Relaxed surfaces of Pt3Sb4Se2 (P31m)

Miller indices refer to the conventional cell with roughly a = 6.7 Å, c = 5.2 Å. A slab's termination, or an adsorbate's site, needn't be the most stable one. Unless it was free, the lattice is the bulk crystal's, which may come from another functional.

A (0001) slab (6 Pt, 8 Sb and 4 Se atoms), relaxed in r2SCAN with the first 9 atoms held:
18
Lattice="6.8112 0 0 -3.4056 5.8987 0 0 0 22.2365" pbc="T T F"
Sb 4.613 0 5.906
Sb 1.099 1.904 5.906
Sb -2.307 3.995 5.906
Pt 2.298 0 7.292
Pt -1.149 1.99 7.292
Pt 2.256 3.908 7.292
Se 3.406 1.966 8.545
Se 0 3.932 8.545
Sb 0 0 8.708
Sb 4.659 0 11.059
Sb 1.076 1.864 11.059
Sb -2.329 4.034 11.059
Pt 2.314 0 12.443
Pt -1.157 2.004 12.443
Pt 2.249 3.895 12.443
Sb 0 0 13.739
Se 3.406 1.966 13.687
Se 0 3.932 13.687

A (0001) slab (6 Pt, 8 Sb and 4 Se atoms), relaxed in r2SCAN with the first 9 atoms held:
18
Lattice="6.8112 0 0 -3.4056 5.8987 0 0 0 22.2365" pbc="T T F"
Sb 0 0 6.022
Se 3.406 1.966 6.082
Se 0 3.932 6.082
Pt 2.305 0 7.325
Pt -1.153 1.997 7.325
Pt 2.253 3.902 7.325
Sb 4.63 0 8.708
Sb 1.09 1.889 8.708
Sb -2.315 4.01 8.708
Sb 0 0 10.988
Se 3.406 1.966 11.287
Se 0 3.932 11.287
Pt 2.277 0 12.501
Pt -1.139 1.972 12.501
Pt 2.267 3.927 12.501
Sb 4.599 0 13.88
Sb 1.106 1.916 13.88
Sb -2.3 3.983 13.88

A (0001) slab with CO added as an adsorbate (1 C, 1 O, 6 Pt, 8 Sb and 4 Se atoms), relaxed in r2SCAN with the first 9 atoms held:
20
Lattice="6.8112 0 0 -3.4056 5.8987 0 0 0 22.2365" pbc="T T F"
Sb 0 0 6.022
Se 3.406 1.966 6.082
Se 0 3.932 6.082
Pt 2.305 0 7.325
Pt -1.153 1.997 7.325
Pt 2.253 3.902 7.325
Sb 4.63 0 8.708
Sb 1.09 1.889 8.708
Sb -2.315 4.01 8.708
Sb 6.81 0 10.991
Se 3.404 1.966 11.285
Se -0.001 3.933 11.285
Pt 2.264 0 12.531
Pt -1.134 1.964 12.53
Pt 2.272 3.935 12.53
Sb 4.612 0 13.888
Sb 1.098 1.904 13.892
Sb 4.503 3.995 13.892
C 6.791 0 15.706
O 6.786 0 16.847

A (0001) slab with CO added as an adsorbate (1 C, 1 O, 6 Pt, 8 Sb and 4 Se atoms), relaxed in r2SCAN with the first 9 atoms held:
20
Lattice="6.8112 0 0 -3.4056 5.8987 0 0 0 22.2365" pbc="T T F"
Sb 4.613 0 5.906
Sb 1.099 1.904 5.906
Sb -2.307 3.995 5.906
Pt 2.298 0 7.292
Pt -1.149 1.99 7.292
Pt 2.256 3.908 7.292
Se 3.406 1.966 8.545
Se 0 3.932 8.545
Sb 0 0 8.708
Sb 4.66 0.001 11.055
Sb 1.076 1.865 11.055
Sb -2.332 4.041 11.06
Pt -1.159 2.009 12.445
Pt 2.317 0.005 12.451
Pt 2.244 3.895 12.451
Sb -0.002 0.006 13.725
Se 3.407 1.969 13.685
Se -0.002 3.934 13.684
C -1.37 2.381 16.613
O -1.871 3.249 17.128
